Relaxed structures from a DFT study of Ag on Mg's site in MgO (Fm-3m)

They can include metastable forms and reference structures, such as a clean host or a free molecule. Learned potentials proposed many of the starting structures, and made any amorphous part.

A periodic cell (1 Ag, 79 Mg and 80 O atoms, charge +1, net moment 2 μB), relaxed in HSE06:
160
Lattice="4.2019 8.4039 -8.4039 8.4039 8.4039 4.2019 8.4039 -8.4039 4.2019" pbc="T T T"
Mg 4.201 6.274 -6.274
O 6.294 6.311 -6.311
Mg 6.33 8.404 -6.275
O 8.4 2.1 -4.203
Mg 10.476 2.131 -4.202
O 2.1 4.202 -4.202
Mg 4.2 4.197 -4.196
O 6.299 4.204 -4.203
Mg 8.397 4.208 -4.203
O 10.506 4.206 -4.203
O 4.201 6.305 -4.199
Mg 6.303 6.301 -4.197
O 8.4 6.304 -4.205
Mg 10.501 6.31 -4.203
O 6.298 8.404 -4.2
Mg 8.408 8.404 -4.199
O 10.503 8.404 -4.203
O 8.4 10.504 -4.205
Mg 10.501 10.499 -4.203
O 10.506 12.603 -4.203
Mg 6.302 0.001 -2.101
O 8.402 0.001 -2.105
Mg 10.476 0.001 -2.073
O 12.605 0.001 -2.057
O 2.092 2.094 -2.093
Mg 4.206 2.104 -2.102
O 6.302 2.102 -2.101
Mg 8.398 2.104 -2.1
O 10.512 2.094 -2.109
Mg 12.605 2.131 -2.072
O 14.698 2.094 -2.109
O 4.2 4.201 -2.098
Mg 6.302 4.202 -2.101
O 8.405 4.201 -2.104
Mg 10.502 4.209 -2.1
O 12.604 4.206 -2.103
Mg 14.707 4.209 -2.099
O 6.302 6.303 -2.101
Mg 8.403 6.299 -2.107
O 10.503 6.304 -2.103
Mg 12.604 6.31 -2.098
O 14.705 6.304 -2.1
Mg 16.801 6.301 -2.103
Mg 6.302 8.404 -2.101
O 8.403 8.404 -2.109
Mg 10.508 8.404 -2.107
O 12.604 8.404 -2.1
Mg 14.7 8.404 -2.105
O 16.805 8.404 -2.098
Mg 8.403 10.509 -2.107
O 10.503 10.504 -2.103
Mg 12.604 10.499 -2.098
O 14.705 10.504 -2.1
Mg 16.801 10.507 -2.103
Mg 10.502 12.6 -2.1
O 12.604 12.603 -2.103
Mg 14.707 12.6 -2.099
Mg 6.308 -2.105 0
O 8.407 -2.099 -0.003
Mg 10.502 -2.102 0.006
Ag -0.001 0.001 0
O 2.144 0.001 0
Mg 4.25 0.001 0.001
O 6.31 0.001 0
Mg 8.4 0.001 0.004
O 10.507 0.001 0.002
Mg 12.604 0.001 0.048
Mg 2.129 2.131 0
O 4.204 2.1 0.001
Mg 6.308 2.106 0
O 8.407 2.101 -0.003
Mg 10.502 2.103 0.006
O 12.604 2.1 0.003
Mg 14.707 2.104 0.005
Mg 4.207 4.208 0.001
O 6.305 4.204 0.001
Mg 8.404 4.197 -0.006
O 10.504 4.202 0
Mg 12.604 4.208 0.006
O 14.703 4.201 -0.001
Mg 16.801 4.197 -0.001
Mg 6.302 6.301 -0.005
O 8.404 6.305 -0.003
Mg 10.506 6.301 -0.006
O 12.602 6.304 0.003
Mg 14.7 6.299 0
O 16.804 6.305 -0.001
Mg 18.879 6.274 0
Mg 8.405 8.404 -0.048
O 10.501 8.404 -0.002
Mg 12.608 8.404 -0.004
O 14.699 8.404 0
Mg 16.759 8.404 -0.001
O 18.864 8.404 0
Mg 10.506 10.507 -0.006
O 12.602 10.504 0.003
Mg 14.7 10.509 0
O 4.201 -4.201 2.101
Mg 6.301 -4.195 2.099
O 8.404 -4.198 2.103
Mg 10.506 -4.195 2.1
Mg 4.207 -2.102 2.103
O 6.304 -2.1 2.1
Mg 8.404 -2.094 2.098
O 10.505 -2.1 2.103
Mg 12.605 -2.105 2.107
O 4.204 0.001 2.098
Mg 6.308 0.001 2.105
O 8.404 0.001 2.1
Mg 10.5 0.001 2.107
O 12.605 0.001 2.109
Mg 4.207 2.103 2.103
O 6.304 2.101 2.1
Mg 8.404 2.095 2.098
O 10.505 2.101 2.103
Mg 12.605 2.106 2.107
O 14.706 2.102 2.101
O 4.201 4.202 2.101
Mg 6.301 4.196 2.099
O 8.404 4.199 2.103
Mg 10.506 4.196 2.1
O 12.604 4.204 2.104
Mg 14.706 4.202 2.101
O 16.809 4.204 2.098
O 6.311 6.311 2.109
Mg 8.404 6.274 2.072
O 10.496 6.311 2.109
Mg 12.61 6.301 2.1
O 14.706 6.303 2.101
Mg 16.802 6.301 2.102
O 18.916 6.311 2.093
O 8.403 8.404 2.057
Mg 10.533 8.404 2.073
O 12.607 8.404 2.105
O 8.403 -6.258 4.202
Mg 8.403 -4.152 4.202
O 10.502 -4.198 4.203
O 8.403 -2.093 4.202
Mg 10.507 -2.094 4.203
O 12.608 -2.099 4.205
Mg 8.403 0.001 4.202
O 10.505 0.001 4.203
Mg 12.601 0.001 4.199
O 14.71 0.001 4.2
O 8.403 2.094 4.202
Mg 10.507 2.095 4.203
O 12.608 2.101 4.205
Mg 14.706 2.104 4.197
O 16.808 2.1 4.199
Mg 8.403 4.153 4.202
O 10.502 4.199 4.203
Mg 12.611 4.197 4.203
O 14.709 4.201 4.203
Mg 16.808 4.208 4.196
O 8.403 6.259 4.202
Mg 10.533 6.274 4.202
O 12.608 6.305 4.203
Mg 14.678 0.001 6.275
O 14.714 2.094 6.311
Mg 16.807 2.131 6.274

A periodic cell (1 Ag, 79 Mg and 80 O atoms, net moment 1 μB), relaxed in HSE06:
160
Lattice="4.2019 8.4039 -8.4039 8.4039 8.4039 4.2019 8.4039 -8.4039 4.2019" pbc="T T T"
Mg 4.201 6.272 -6.311
O 6.299 6.305 -6.31
Mg 6.333 8.404 -6.312
O 8.423 8.404 -6.29
O 8.384 2.118 -4.202
Mg 10.491 2.114 -4.202
O 2.1 4.202 -4.202
Mg 4.2 4.2 -4.2
O 6.298 4.209 -4.203
Mg 8.397 4.209 -4.203
O 10.49 4.223 -4.201
O 4.2 6.305 -4.206
Mg 6.3 6.306 -4.206
O 8.398 6.308 -4.203
Mg 10.498 6.31 -4.202
O 6.3 8.404 -4.206
Mg 8.404 8.404 -4.201
O 10.506 8.404 -4.198
O 8.398 10.501 -4.203
Mg 10.498 10.499 -4.202
O 10.49 12.586 -4.201
Mg 6.302 0 -2.101
O 8.383 0 -2.092
Mg 10.472 0 -2.111
O 12.604 0 -2.065
O 2.099 2.101 -2.093
Mg 4.207 2.105 -2.096
O 6.302 2.107 -2.101
Mg 8.397 2.105 -2.105
O 10.506 2.101 -2.108
Mg 12.604 2.133 -2.109
O 14.703 2.1 -2.109
O 4.202 4.206 -2.103
Mg 6.302 4.207 -2.101
O 8.402 4.206 -2.099
Mg 10.502 4.211 -2.103
O 12.604 4.223 -2.089
Mg 14.706 4.208 -2.104
O 6.302 6.307 -2.101
Mg 8.402 6.303 -2.102
O 10.501 6.309 -2.098
Mg 12.603 6.31 -2.094
O 14.702 6.306 -2.101
Mg 16.801 6.302 -2.098
Mg 6.302 8.404 -2.101
O 8.402 8.404 -2.101
Mg 10.506 8.404 -2.099
O 12.604 8.404 -2.098
Mg 14.701 8.404 -2.105
Mg 8.402 10.506 -2.102
O 10.501 10.499 -2.098
Mg 12.603 10.499 -2.094
O 14.702 10.503 -2.101
Mg 16.801 10.506 -2.098
Mg 10.502 12.598 -2.103
O 12.604 12.585 -2.089
Mg 14.706 12.6 -2.104
Mg 6.308 -2.108 -0.001
O 8.406 -2.099 -0.006
Mg 10.505 -2.1 -0.005
Ag -0.001 0 0
O 2.262 0 0
Mg 4.252 0 0.002
O 6.311 0 0.002
Mg 8.401 0 -0.003
O 10.504 0 -0.006
Mg 12.604 0 0.021
Mg 2.114 2.114 0
O 4.221 2.118 0
Mg 6.308 2.109 -0.001
O 8.406 2.1 -0.006
Mg 10.505 2.101 -0.005
O 12.604 2.1 -0.004
Mg 14.703 2.099 -0.004
Mg 4.207 4.209 0.001
O 6.307 4.209 0.001
Mg 8.405 4.2 -0.002
O 10.504 4.202 0
Mg 12.603 4.205 0.002
O 14.702 4.196 -0.001
Mg 16.801 4.196 -0.001
Mg 6.305 6.306 0.004
O 8.404 6.305 0.005
Mg 10.503 6.304 0.005
O 12.603 6.305 0.006
Mg 14.7 6.296 0.001
O 16.787 6.287 0
Mg 18.894 6.291 0
Mg 8.405 8.404 -0.021
O 10.504 8.404 0.006
Mg 12.608 8.404 0.003
O 14.698 8.404 -0.002
Mg 16.756 8.404 -0.002
O 18.747 8.404 0
Mg 10.503 10.504 0.005
O 12.603 10.504 0.006
Mg 14.7 10.513 0.001
O 4.201 -4.201 2.101
Mg 6.302 -4.196 2.104
O 8.405 -4.18 2.09
Mg 10.506 -4.193 2.103
Mg 4.207 -2.102 2.098
O 6.306 -2.098 2.101
Mg 8.405 -2.094 2.094
O 10.507 -2.095 2.098
Mg 12.607 -2.101 2.102
Mg 6.308 0 2.106
O 8.405 0 2.098
Mg 10.503 0 2.099
O 12.606 0 2.101
Mg 4.207 2.102 2.098
O 6.306 2.099 2.101
Mg 8.405 2.095 2.094
O 10.507 2.095 2.098
Mg 12.607 2.102 2.102
O 14.706 2.098 2.101
O 4.201 4.202 2.101
Mg 6.302 4.196 2.104
O 8.405 4.181 2.09
Mg 10.506 4.194 2.103
O 12.606 4.198 2.099
Mg 14.706 4.198 2.101
O 16.806 4.198 2.103
O 6.305 6.305 2.109
Mg 8.404 6.272 2.109
O 10.503 6.304 2.108
Mg 12.611 6.3 2.106
O 14.706 6.298 2.101
Mg 16.801 6.3 2.096
O 18.91 6.304 2.094
O 8.404 8.404 2.065
Mg 10.537 8.404 2.111
O 12.625 8.404 2.092
O 8.403 -6.147 4.202
Mg 8.403 -4.15 4.202
O 10.518 -4.181 4.201
O 8.403 -2.088 4.202
Mg 10.51 -2.094 4.202
O 12.611 -2.096 4.203
Mg 8.403 0 4.202
O 10.503 0 4.198
Mg 12.604 0 4.201
O 14.709 0 4.206
O 8.403 2.089 4.202
Mg 10.51 2.095 4.202
O 12.611 2.097 4.203
Mg 14.709 2.099 4.206
O 16.808 2.1 4.207
Mg 8.403 4.151 4.202
O 10.518 4.182 4.201
Mg 12.611 4.196 4.203
O 14.711 4.196 4.203
Mg 16.809 4.205 4.2
O 8.403 6.148 4.202
Mg 10.518 6.291 4.202
O 12.625 6.287 4.202
O 12.585 0 6.29
Mg 14.675 0 6.312
O 14.709 2.1 6.311
Mg 16.808 2.133 6.311

A periodic cell (1 Ag, 79 Mg and 80 O atoms, net moment 1 μB), relaxed in HSE06:
160
Lattice="4.2019 8.4039 -8.4039 8.4039 8.4039 4.2019 8.4039 -8.4039 4.2019" pbc="T T T"
O 8.403 4.202 -6.302
Mg 4.201 6.265 -6.313
O 6.295 6.301 -6.308
Mg 6.311 8.404 -6.292
O 8.403 8.404 -6.301
Ag 12.605 0 -4.201
O 8.402 2.107 -4.201
Mg 10.515 2.138 -4.201
O 12.605 2.31 -4.201
Mg 4.2 4.195 -4.197
O 6.302 4.201 -4.2
Mg 8.399 4.209 -4.202
O 10.485 4.236 -4.201
Mg 12.605 4.274 -4.201
O 4.201 6.297 -4.2
Mg 6.296 6.301 -4.202
O 8.393 6.309 -4.203
Mg 10.493 6.315 -4.202
O 12.605 6.324 -4.201
O 6.3 8.404 -4.198
Mg 8.398 8.404 -4.2
O 10.499 8.404 -4.201
Mg 12.605 8.404 -4.201
O 8.393 10.498 -4.203
Mg 10.493 10.493 -4.202
O 12.605 10.484 -4.201
Mg 12.605 12.534 -4.201
O 10.485 12.572 -4.201
O 12.605 14.498 -4.201
Mg 6.302 0 -2.1
O 8.4 0 -2.101
Mg 10.493 0 -2.091
O 2.093 2.103 -2.093
Mg 4.199 2.103 -2.095
O 6.302 2.101 -2.1
Mg 8.404 2.103 -2.105
O 10.51 2.103 -2.107
Mg 12.605 2.139 -2.111
O 14.699 2.103 -2.107
O 4.201 4.203 -2.1
Mg 6.302 4.202 -2.1
O 8.402 4.203 -2.1
Mg 10.504 4.215 -2.1
O 12.604 4.236 -2.081
Mg 14.705 4.215 -2.1
O 16.806 4.202 -2.1
O 6.302 6.303 -2.1
Mg 8.4 6.301 -2.101
O 10.499 6.312 -2.097
Mg 12.604 6.315 -2.089
O 14.708 6.312 -2.096
Mg 16.81 6.302 -2.095
O 8.4 8.404 -2.101
Mg 10.503 8.404 -2.099
O 12.605 8.404 -2.096
Mg 14.707 8.404 -2.1
Mg 8.4 10.507 -2.101
O 10.499 10.496 -2.097
Mg 12.604 10.493 -2.089
O 14.708 10.496 -2.096
Mg 16.81 10.506 -2.095
Mg 10.504 12.593 -2.1
O 12.604 12.572 -2.081
Mg 14.705 12.593 -2.1
O 12.604 0 -2.029
O 10.504 -4.202 0.001
Mg 6.303 -2.103 -0.002
O 8.405 -2.094 -0.009
Mg 10.508 -2.102 -0.002
O 2.172 0 0.001
Mg 4.227 0 0.001
O 6.303 0 -0.001
Mg 8.402 0 -0.004
O 10.503 0 0.001
Mg 12.604 0 0.027
Mg 2.088 2.138 0.001
O 4.202 2.107 0.001
Mg 6.303 2.103 -0.002
O 8.405 2.094 -0.009
Mg 10.508 2.102 -0.002
O 12.605 2.107 0.002
Mg 14.7 2.103 0
Mg 4.204 4.209 0.002
O 6.302 4.201 0.001
Mg 8.404 4.195 -0.003
O 10.504 4.202 0.001
Mg 12.604 4.209 0.005
O 14.705 4.202 0.002
Mg 16.803 4.195 0
Mg 6.307 6.301 0.003
O 8.402 6.297 0
Mg 10.499 6.302 0.004
O 12.602 6.309 0.011
Mg 14.704 6.301 0.004
O 16.806 6.297 0.001
Mg 18.919 6.265 0.001
Mg 8.403 8.404 -0.025
O 10.504 8.404 0.001
Mg 12.605 8.404 0.006
O 14.704 8.404 0.003
Mg 16.78 8.404 0.001
O 18.835 8.404 0.001
Mg 10.499 10.506 0.004
O 12.602 10.498 0.011
Mg 14.704 10.507 0.004
O 8.403 8.404 2.032
Mg 6.302 -4.189 2.102
O 8.403 -4.168 2.083
Mg 10.503 -4.189 2.103
Mg 4.197 -2.102 2.098
O 6.299 -2.092 2.098
Mg 8.404 -2.089 2.091
O 10.508 -2.092 2.099
Mg 12.607 -2.103 2.103
Mg 6.301 0 2.102
O 8.402 0 2.098
Mg 10.504 0 2.101
O 12.607 0 2.104
Mg 14.706 0 2.102
Mg 4.197 2.102 2.098
O 6.299 2.092 2.098
Mg 8.404 2.089 2.091
O 10.508 2.092 2.099
Mg 12.607 2.103 2.103
O 14.706 2.101 2.102
Mg 6.302 4.189 2.102
O 8.403 4.168 2.083
Mg 10.503 4.189 2.103
O 12.605 4.201 2.102
Mg 14.706 4.202 2.102
O 16.806 4.201 2.102
O 6.309 6.301 2.109
Mg 8.403 6.265 2.114
O 10.497 6.301 2.109
Mg 12.603 6.301 2.107
O 14.706 6.303 2.102
Mg 16.808 6.301 2.097
O 18.914 6.301 2.095
Mg 10.514 8.404 2.093
O 12.607 8.404 2.103
O 10.523 -4.168 4.203
Mg 10.514 -2.089 4.204
O 12.614 -2.094 4.205
O 10.508 0 4.203
Mg 12.609 0 4.202
O 14.707 0 4.2
Mg 10.514 2.089 4.204
O 12.614 2.094 4.205
Mg 14.711 2.103 4.205
O 16.806 2.107 4.202
O 10.523 4.168 4.203
Mg 12.608 4.195 4.204
O 14.706 4.203 4.202
Mg 16.807 4.209 4.199
Mg 10.492 6.265 4.203
O 12.605 6.297 4.203
O 12.604 0 6.303
Mg 14.696 0 6.294
O 14.712 2.103 6.311
Mg 16.806 2.139 6.316

A periodic cell (1 Ag, 79 Mg and 80 O atoms, charge -1), relaxed in HSE06:
160
Lattice="4.2019 8.4039 -8.4039 8.4039 8.4039 4.2019 8.4039 -8.4039 4.2019" pbc="T T T"
Mg 4.191 6.312 -6.302
O 6.326 6.284 -6.301
Mg 6.354 8.404 -6.3
Mg 12.595 0 -4.19
O 8.405 2.1 -4.201
Mg 10.505 2.091 -4.192
O 12.604 2.1 -4.2
Mg 4.196 4.201 -4.207
O 6.302 4.202 -4.202
Mg 8.408 4.202 -4.198
O 10.505 4.226 -4.221
Mg 12.601 4.202 -4.197
O 4.2 6.303 -4.203
Mg 6.302 6.306 -4.207
O 8.406 6.306 -4.202
Mg 10.505 6.306 -4.211
O 12.605 6.306 -4.199
O 6.324 8.404 -4.181
Mg 8.406 8.404 -4.195
O 10.499 8.404 -4.199
Mg 12.598 8.404 -4.199
O 8.406 10.501 -4.202
Mg 10.505 10.501 -4.211
O 12.605 10.501 -4.199
O 10.505 12.582 -4.221
Mg 12.601 12.605 -4.197
O 12.604 14.707 -4.2
O 8.203 0 -2.102
Ag 10.504 0 -2.101
O 12.806 0 -2.1
O 2.1 2.1 -2.096
Mg 4.196 2.11 -2.101
O 6.279 2.119 -2.103
Mg 8.413 2.091 -2.102
Mg 12.595 2.091 -2.1
O 14.729 2.119 -2.099
O 10.504 2.302 -2.101
O 4.198 4.206 -2.101
Mg 6.299 4.202 -2.104
O 8.384 4.226 -2.102
O 12.624 4.226 -2.1
Mg 14.709 4.202 -2.098
Mg 10.504 4.255 -2.101
O 6.297 6.304 -2.102
Mg 8.395 6.306 -2.102
O 10.504 6.316 -2.101
Mg 12.613 6.306 -2.1
O 14.711 6.304 -2.101
O 8.406 8.404 -2.096
Mg 10.504 8.404 -2.101
O 12.602 8.404 -2.106
Mg 14.71 8.404 -2.101
Mg 8.395 10.501 -2.102
O 10.504 10.491 -2.101
Mg 12.613 10.501 -2.1
O 14.711 10.504 -2.101
Mg 10.504 12.552 -2.101
O 12.624 12.582 -2.1
Mg 14.709 12.605 -2.098
O 18.909 8.404 -0.201
Mg 6.303 -2.097 -0.008
O 8.404 -2.101 -0.002
Mg 10.503 -2.092 -0.01
O 2.123 0 -0.015
Mg 4.201 0 0
O 6.279 0 0.015
Mg 8.413 0 -0.012
Mg 12.593 0 -0.01
Mg 2.1 2.097 0.007
O 4.201 2.104 0
Mg 6.303 2.097 -0.008
O 8.404 2.1 -0.002
Mg 10.503 2.091 -0.01
O 12.603 2.1 -0.001
Mg 14.705 2.097 -0.005
Mg 4.201 4.202 0
O 6.302 4.198 -0.003
Mg 8.408 4.202 -0.005
O 10.503 4.226 0.019
Mg 12.6 4.202 -0.005
O 14.706 4.202 0
Mg 16.812 4.201 0.004
Mg 6.302 6.294 -0.006
O 8.404 6.306 -0.004
Mg 10.503 6.306 0.008
O 12.602 6.306 -0.001
Mg 14.707 6.306 0.004
O 16.809 6.303 0
Mg 18.909 6.312 0.01
Mg 8.41 8.404 -0.003
O 10.509 8.404 -0.003
Mg 12.602 8.404 -0.007
O 14.684 8.404 -0.022
Mg 16.819 8.404 0.01
Mg 10.503 10.501 0.008
O 12.602 10.501 -0.001
Mg 14.707 10.501 0.004
O 10.503 12.582 0.019
O 10.503 0 0.2
Mg 6.305 -4.201 2.098
O 8.403 -4.202 2.101
Mg 10.501 -4.203 2.104
Mg 4.207 -2.11 2.101
O 6.303 -2.1 2.096
Mg 8.408 -2.098 2.1
O 10.502 -2.12 2.124
Mg 12.597 -2.097 2.1
O 4.21 0 2.106
Mg 6.302 0 2.097
O 8.382 0 2.123
O 12.62 0 2.124
Mg 14.702 0 2.101
Mg 4.207 2.11 2.101
O 6.303 2.1 2.096
Mg 8.408 2.097 2.1
O 10.502 2.119 2.124
Mg 12.597 2.097 2.1
O 14.701 2.1 2.1
O 4.204 4.206 2.101
Mg 6.305 4.201 2.098
O 8.403 4.202 2.101
Mg 10.501 4.202 2.104
O 12.602 4.197 2.101
Mg 14.703 4.201 2.098
O 16.788 4.178 2.1
O 18.908 6.101 2.101
O 6.305 6.284 2.077
Mg 8.399 6.306 2.101
O 10.504 6.304 2.106
Mg 12.6 6.294 2.101
O 14.683 6.284 2.098
Mg 16.817 6.312 2.1
O 8.425 8.404 2.079
Mg 10.504 8.404 2.105
O 12.596 8.404 2.096
Mg 14.654 8.404 2.097
Mg 10.501 0 2.153
O 10.504 -4.206 4.205
Mg 10.504 -2.11 4.207
O 12.605 -2.104 4.202
O 10.499 0 4.211
Mg 12.605 0 4.202
O 14.711 0 4.193
Mg 10.504 2.11 4.207
O 12.605 2.104 4.202
Mg 14.706 2.11 4.196
O 16.808 2.098 4.198
O 10.504 4.206 4.205
Mg 12.605 4.202 4.202
O 14.706 4.206 4.199
Mg 16.811 4.201 4.197
Mg 10.503 6.307 4.209
O 12.605 6.299 4.202
Mg 12.613 -2.097 6.303
O 12.59 0 6.28
Mg 14.709 0 6.251
Mg 12.613 2.097 6.303
O 14.708 2.119 6.279
Mg 16.803 2.097 6.303
O 12.608 4.198 6.303

The perfect supercell (80 Mg and 80 O atoms), relaxed in DD-r2SCAN (33.3% exact exchange):
160
Lattice="4.1658 8.3316 -8.3316 8.3316 8.3316 4.1658 8.3316 -8.3316 4.1658" pbc="T T T"
Mg 4.165 6.249 -6.248
O 6.248 6.249 -6.248
Mg 6.248 8.332 -6.248
O 8.331 2.083 -4.165
Mg 10.414 2.083 -4.165
O 2.082 4.166 -4.165
Mg 4.165 4.166 -4.165
O 6.248 4.166 -4.165
Mg 8.331 4.166 -4.165
O 10.414 4.166 -4.165
O 4.165 6.249 -4.165
Mg 6.248 6.249 -4.165
O 8.331 6.249 -4.165
Mg 10.414 6.249 -4.165
O 6.248 8.332 -4.165
Mg 8.331 8.332 -4.165
O 10.414 8.332 -4.165
O 8.331 10.414 -4.165
Mg 10.414 10.415 -4.165
O 10.414 12.497 -4.165
Mg 6.248 0 -2.082
O 8.331 0 -2.082
Mg 10.414 0 -2.082
O 12.497 0 -2.082
O 2.082 2.083 -2.082
Mg 4.165 2.083 -2.082
O 6.248 2.083 -2.082
Mg 8.331 2.083 -2.082
O 10.414 2.083 -2.082
Mg 12.497 2.083 -2.082
O 14.58 2.083 -2.082
O 4.165 4.166 -2.082
Mg 6.248 4.166 -2.082
O 8.331 4.166 -2.082
Mg 10.414 4.166 -2.082
O 12.497 4.166 -2.082
Mg 14.58 4.166 -2.082
O 6.248 6.249 -2.082
Mg 8.331 6.249 -2.082
O 10.414 6.249 -2.082
Mg 12.497 6.249 -2.082
O 14.58 6.249 -2.082
Mg 6.248 8.332 -2.082
O 8.331 8.332 -2.082
Mg 10.414 8.332 -2.082
O 12.497 8.332 -2.082
Mg 14.58 8.332 -2.082
Mg 8.331 10.415 -2.082
O 10.414 10.415 -2.082
Mg 12.497 10.415 -2.082
O 14.58 10.415 -2.082
Mg 10.414 12.497 -2.082
O 12.497 12.497 -2.082
Mg 14.58 12.497 -2.082
Mg 6.248 -2.083 0.001
O 8.331 -2.083 0
Mg 10.414 -2.083 0
Mg -0.001 0 0.001
O 2.082 0 0.001
Mg 4.165 0 0.001
O 6.248 0 0
Mg 8.331 0 0.001
O 10.414 0 0.001
Mg 12.497 0 0.001
Mg 2.082 2.083 0.001
O 4.165 2.083 0
Mg 6.248 2.083 0.001
O 8.331 2.083 0.001
Mg 10.414 2.083 0
O 12.497 2.083 0
Mg 14.58 2.083 0.001
Mg 4.165 4.166 0.001
O 6.248 4.166 0.001
Mg 8.331 4.166 0.001
O 10.414 4.166 0.001
Mg 12.497 4.166 0.001
O 14.58 4.166 0.001
Mg 16.663 4.166 0.001
Mg 6.248 6.249 0.001
O 8.331 6.249 0.001
Mg 10.414 6.249 0.001
O 12.497 6.249 0
Mg 14.58 6.249 0.001
O 16.663 6.249 0.001
Mg 18.745 6.249 0.001
Mg 8.331 8.332 0.001
O 10.414 8.332 0.001
Mg 12.497 8.332 0.001
O 14.58 8.332 0.001
Mg 16.663 8.332 0.001
O 18.745 8.332 0.001
Mg 10.414 10.415 0.001
O 12.497 10.415 0
Mg 14.58 10.415 0.001
O 4.165 -4.166 2.083
Mg 6.248 -4.166 2.083
O 8.331 -4.166 2.083
Mg 10.414 -4.166 2.083
Mg 4.165 -2.083 2.083
O 6.248 -2.083 2.083
Mg 8.331 -2.083 2.083
O 10.414 -2.083 2.083
Mg 12.497 -2.083 2.083
O 4.165 0 2.083
Mg 6.248 0 2.083
O 8.331 0 2.083
Mg 10.414 0 2.083
O 12.497 0 2.083
Mg 4.165 2.083 2.083
O 6.248 2.083 2.083
Mg 8.331 2.083 2.083
O 10.414 2.083 2.083
Mg 12.497 2.083 2.083
O 14.58 2.083 2.083
O 4.165 4.166 2.083
Mg 6.248 4.166 2.083
O 8.331 4.166 2.083
Mg 10.414 4.166 2.083
O 12.497 4.166 2.083
Mg 14.58 4.166 2.083
O 16.663 4.166 2.083
O 6.248 6.249 2.084
Mg 8.331 6.249 2.083
O 10.414 6.249 2.083
Mg 12.497 6.249 2.083
O 14.58 6.249 2.083
Mg 16.663 6.249 2.083
O 18.745 6.249 2.083
O 8.331 8.332 2.083
Mg 10.414 8.332 2.083
O 12.497 8.332 2.083
O 8.331 -6.249 4.166
Mg 8.331 -4.166 4.166
O 10.414 -4.166 4.166
O 8.331 -2.083 4.166
Mg 10.414 -2.083 4.166
O 12.497 -2.083 4.166
Mg 8.331 0 4.166
O 10.414 0 4.166
Mg 12.497 0 4.166
O 14.58 0 4.166
O 8.331 2.083 4.166
Mg 10.414 2.083 4.166
O 12.497 2.083 4.166
Mg 14.58 2.083 4.166
O 16.663 2.083 4.166
Mg 8.331 4.166 4.166
O 10.414 4.166 4.166
Mg 12.497 4.166 4.166
O 14.58 4.166 4.166
Mg 16.663 4.166 4.166
O 8.331 6.249 4.166
Mg 10.414 6.249 4.166
O 12.497 6.249 4.166
Mg 12.497 -2.083 6.249
O 12.497 0 6.249
Mg 14.58 0 6.249
Mg 12.497 2.083 6.249
O 14.58 2.083 6.249
Mg 16.663 2.083 6.249
